Relaxed structures from a DFT study of the gas-phase protolysis Mo(CH2CHCH2)Cp(CO)2 + CH3OH → Mo(CH2CHCH2)(CH3O)(CO)2 + CpH

They can include metastable forms and fragments. Learned potentials proposed many of the starting structures.

A free molecule (6 C, 8 H, 1 Mo and 3 O atoms, singlet), relaxed in ωB97X-D3(BJ):
18
pbc="F F F"
Mo 0.137 -0.031 0.096
C -0.454 2.157 0.455
H -1.325 2.47 -0.128
H 0.376 2.871 0.457
C -0.635 1.337 1.6
H 0.087 1.377 2.427
C -1.606 0.302 1.55
H -1.657 -0.399 2.391
H -2.56 0.482 1.048
C 2.388 -1.98 -0.866
H 3.42 -2.11 -0.499
H 2.425 -1.608 -1.904
H 1.885 -2.961 -0.858
O 1.7 -1.07 -0.039
C -0.19 0.765 -1.625
O -0.422 1.215 -2.664
C -1.341 -1.101 -0.517
O -2.229 -1.717 -0.924

The products' complex (11 C, 14 H, 1 Mo and 3 O atoms, singlet), relaxed in ωB97X-D3(BJ):
29
pbc="F F F"
Mo 0.098 -0.071 -0.439
C -0.456 1.804 -1.673
H -0.233 1.597 -2.724
H -1.43 2.268 -1.498
C 0.591 2.188 -0.788
H 0.303 2.734 0.111
C 1.839 1.581 -0.78
H 2.512 1.796 0.054
H 2.308 1.196 -1.687
C 0.327 -1.319 2.049
H 0.607 -2.107 2.778
C 1.499 -0.803 1.234
H 2.291 -0.175 1.645
C 1.675 -1.61 0.085
H 2.576 -1.71 -0.52
C 0.426 -2.281 -0.154
H 0.228 -3.008 -0.942
C -0.468 -1.839 0.864
H -1.487 -2.224 0.946
C -1.778 -0.447 -1.132
O -2.799 -0.732 -1.549
C 0.736 -0.69 -2.226
O 1.072 -1.043 -3.267
C -2.071 1.076 1.408
H -2.672 1.466 0.553
H -2.486 0.066 1.641
H -2.311 1.724 2.276
O -0.708 1.063 1.168
H -0.189 -0.5 2.565
